Relaxed surfaces of Zr2ZnN (P63/mmc)

Miller indices refer to the conventional cell with roughly a = 3.3 Å, c = 14.2 Å. A slab's termination, or an adsorbate's site, needn't be the most stable one. Unless it was free, the lattice is the bulk crystal's, which may come from another functional.

A (10-10) slab (6 N, 6 Zn and 12 Zr atoms), relaxed in RPBE:
24
Lattice="3.3091 0 0 0 14.1952 0 0 0 24.5525" pbc="T T F"
Zr 0 8.326 8.654
Zr 0 12.967 8.654
Zn 1.655 10.646 9.048
N 1.655 0.11 9.338
N 1.655 6.988 9.338
Zr 0 1.232 10.398
Zr 0 5.865 10.398
Zn 0 10.646 11.071
Zn 1.655 3.549 11.33
Zr 1.655 8.323 11.299
Zr 1.655 12.97 11.299
N 0 0 12.276
N 0 7.098 12.276
Zn 1.655 10.646 13.223
Zr 1.655 1.225 13.253
Zr 1.655 5.873 13.253
Zn 0 3.549 13.482
Zr 0 8.33 14.154
Zr 0 12.963 14.154
N 1.655 7.207 15.215
N 1.655 14.086 15.215
Zn 1.655 3.549 15.505
Zr 0 1.228 15.898
Zr 0 5.87 15.898

A (10-10) slab with H added as an adsorbate (1 H, 12 N, 12 Zn and 24 Zr atoms), relaxed in RPBE with the first 26 atoms held:
49
Lattice="6.6182 0 0 0 14.1952 0 0 0 24.5525" pbc="T T F"
Zr 0 8.326 7.404
Zr 3.309 8.326 7.404
Zr 0 12.967 7.404
Zr 3.309 12.967 7.404
Zn 1.655 10.646 7.798
Zn 4.964 10.646 7.798
N 1.655 0.11 8.088
N 4.964 0.11 8.088
N 1.655 6.988 8.088
N 4.964 6.988 8.088
Zr 0 1.232 9.148
Zr 3.309 1.232 9.148
Zr 0 5.865 9.148
Zr 3.309 5.865 9.148
Zn 0 10.646 9.821
Zn 3.309 10.646 9.821
Zr 1.655 8.323 10.049
Zr 4.964 8.323 10.049
Zr 1.655 12.97 10.049
Zr 4.964 12.97 10.049
Zn 1.655 3.549 10.08
Zn 4.964 3.549 10.08
N 0 0 11.026
N 3.309 0 11.026
N 0 7.098 11.026
N 3.309 7.098 11.026
Zr 1.654 1.219 12.014
Zr 4.964 1.208 12.011
Zr 1.655 5.866 11.991
Zr 4.964 5.875 12.005
Zn 1.653 10.638 11.974
Zn 4.965 10.631 11.968
Zn 3.351 3.54 12.234
Zn 6.577 3.54 12.249
Zr 0.001 8.329 12.908
Zr 3.308 8.33 12.905
Zr 3.313 12.944 12.887
Zr 6.615 12.944 12.888
N 1.654 14.008 13.902
N 1.654 7.208 13.96
N 4.963 7.204 13.967
N 4.963 14.08 13.957
Zn 1.663 3.542 14.194
Zn 4.957 3.5 14.334
Zr 0.003 5.866 14.638
Zr 3.305 5.873 14.643
Zr 0.067 1.163 14.72
Zr 3.24 1.158 14.724
H 1.652 1.341 16.039

A (10-10) slab with OH added as an adsorbate (1 H, 12 N, 1 O, 12 Zn and 24 Zr atoms), relaxed in RPBE with the first 26 atoms held:
50
Lattice="6.6182 0 0 0 14.1952 0 0 0 24.5525" pbc="T T F"
Zr 0 8.326 7.404
Zr 3.309 8.326 7.404
Zr 0 12.967 7.404
Zr 3.309 12.967 7.404
Zn 1.655 10.646 7.798
Zn 4.964 10.646 7.798
N 1.655 0.11 8.088
N 4.964 0.11 8.088
N 1.655 6.988 8.088
N 4.964 6.988 8.088
Zr 0 1.232 9.148
Zr 3.309 1.232 9.148
Zr 0 5.865 9.148
Zr 3.309 5.865 9.148
Zn 0 10.646 9.821
Zn 3.309 10.646 9.821
Zr 1.655 8.323 10.049
Zr 4.964 8.323 10.049
Zr 1.655 12.97 10.049
Zr 4.964 12.97 10.049
Zn 1.655 3.549 10.08
Zn 4.964 3.549 10.08
N 0 0 11.026
N 3.309 0 11.026
N 0 7.098 11.026
N 3.309 7.098 11.026
Zr 1.654 1.222 12.02
Zr 4.963 1.204 12.009
Zr 1.655 5.865 11.988
Zr 4.963 5.874 12.008
Zn 1.653 10.64 11.977
Zn 4.964 10.629 11.97
Zn 3.357 3.537 12.223
Zn 6.57 3.537 12.233
Zr 0.001 8.326 12.909
Zr 3.308 8.327 12.907
Zr 3.315 12.949 12.891
Zr 6.611 12.949 12.891
N 1.653 14.006 13.883
N 1.654 7.201 13.959
N 4.963 7.201 13.97
N 4.963 14.079 13.969
Zn 1.661 3.551 14.148
Zn 4.959 3.48 14.337
Zr 0.006 5.859 14.636
Zr 3.302 5.865 14.64
Zr 3.25 1.148 14.758
Zr 0.058 1.152 14.755
O 1.653 1.12 16.319
H 1.652 1.837 16.973

A (10-10) slab with OH added as an adsorbate (1 H, 12 N, 1 O, 12 Zn and 24 Zr atoms), relaxed in RPBE with the first 26 atoms held:
50
Lattice="6.6182 0 0 0 14.1952 0 0 0 24.5525" pbc="T T F"
Zr 0 8.326 7.404
Zr 3.309 8.326 7.404
Zr 0 12.967 7.404
Zr 3.309 12.967 7.404
Zn 1.655 10.646 7.798
Zn 4.964 10.646 7.798
N 1.655 0.11 8.088
N 4.964 0.11 8.088
N 1.655 6.988 8.088
N 4.964 6.988 8.088
Zr 0 1.232 9.148
Zr 3.309 1.232 9.148
Zr 0 5.865 9.148
Zr 3.309 5.865 9.148
Zn 0 10.646 9.821
Zn 3.309 10.646 9.821
Zr 1.655 8.323 10.049
Zr 4.964 8.323 10.049
Zr 1.655 12.97 10.049
Zr 4.964 12.97 10.049
Zn 1.655 3.549 10.08
Zn 4.964 3.549 10.08
N 0 0 11.026
N 3.309 0 11.026
N 0 7.098 11.026
N 3.309 7.098 11.026
Zr 1.658 1.216 12.012
Zr 4.96 1.216 12.012
Zn 0.001 3.542 12.045
Zr 1.656 5.867 12.004
Zr 4.962 5.867 12.004
Zn 1.681 10.639 11.985
Zn 4.937 10.639 11.985
Zn 3.308 3.54 12.399
Zr 0 8.333 12.889
Zr 3.309 8.309 12.932
Zr 0 12.961 12.877
Zr 3.309 12.967 12.918
N 1.647 14.08 13.948
N 4.971 14.079 13.948
N 1.658 7.19 13.967
N 4.96 7.19 13.967
Zn 1.423 3.495 14.227
Zn 5.195 3.495 14.225
Zr 3.309 1.296 14.592
Zr 3.309 5.759 14.589
Zr 0 5.957 14.702
Zr 6.617 1.008 14.952
O 6.607 0.661 16.889
H 6.586 0.595 17.849

A (0001) slab with OH added as an adsorbate (1 H, 8 N, 1 O, 8 Zn and 16 Zr atoms), relaxed in RPBE with the first 16 atoms held:
34
Lattice="6.6182 0 0 -3.3091 5.7315 0 0 0 26.8842" pbc="T T F"
Zn 0 1.91 6.332
Zn 3.309 1.91 6.332
Zn -1.655 4.776 6.332
Zn 1.655 4.776 6.332
Zr 1.655 0.955 8.531
Zr 4.964 0.955 8.531
Zr 0 3.821 8.531
Zr 3.309 3.821 8.531
N 0 0 9.799
N 3.309 0 9.799
N -1.655 2.866 9.799
N 1.655 2.866 9.799
Zr 0 1.91 11.037
Zr 3.309 1.91 11.037
Zr -1.655 4.776 11.037
Zr 1.655 4.776 11.037
Zn 3.309 3.821 13.34
Zn 1.662 0.951 13.352
Zn 4.956 0.951 13.352
Zn 0 3.83 13.352
Zr 0 1.91 15.648
Zr 3.309 1.906 15.66
Zr -1.65 4.778 15.66
Zr 1.65 4.778 15.66
N 0 0.012 16.89
N 3.309 0 16.866
N -1.644 2.859 16.89
N 1.644 2.86 16.89
Zr 1.66 0.952 18.139
Zr 4.958 0.952 18.139
Zr 0 3.827 18.138
Zr 3.309 3.821 18.089
O 0 1.91 19.452
H 0.001 1.911 20.42

A (0001) slab with OH added as an adsorbate (1 H, 8 N, 1 O, 8 Zn and 16 Zr atoms), relaxed in RPBE with the first 16 atoms held:
34
Lattice="6.6182 0 0 -3.3091 5.7315 0 0 0 26.8842" pbc="T T F"
Zn 0 1.91 6.332
Zn 3.309 1.91 6.332
Zn -1.655 4.776 6.332
Zn 1.655 4.776 6.332
Zr 1.655 0.955 8.531
Zr 4.964 0.955 8.531
Zr 0 3.821 8.531
Zr 3.309 3.821 8.531
N 0 0 9.799
N 3.309 0 9.799
N -1.655 2.866 9.799
N 1.655 2.866 9.799
Zr 0 1.91 11.037
Zr 3.309 1.91 11.037
Zr -1.655 4.776 11.037
Zr 1.655 4.776 11.037
Zn 4.964 0.955 13.34
Zn 1.655 0.962 13.352
Zn 0.006 3.817 13.352
Zn 3.303 3.817 13.352
Zr -0.005 1.907 15.654
Zr 3.315 1.907 15.654
Zr -1.655 4.775 15.671
Zr 1.655 4.782 15.654
N 1.655 2.865 16.844
N -1.655 2.88 16.871
N -3.296 5.723 16.871
N -0.013 5.723 16.871
Zr 4.964 0.954 18.093
Zr 1.655 0.972 18.161
Zr 0.015 3.812 18.161
Zr 3.294 3.812 18.161
O 1.655 2.863 19.506
H 1.655 2.865 20.477
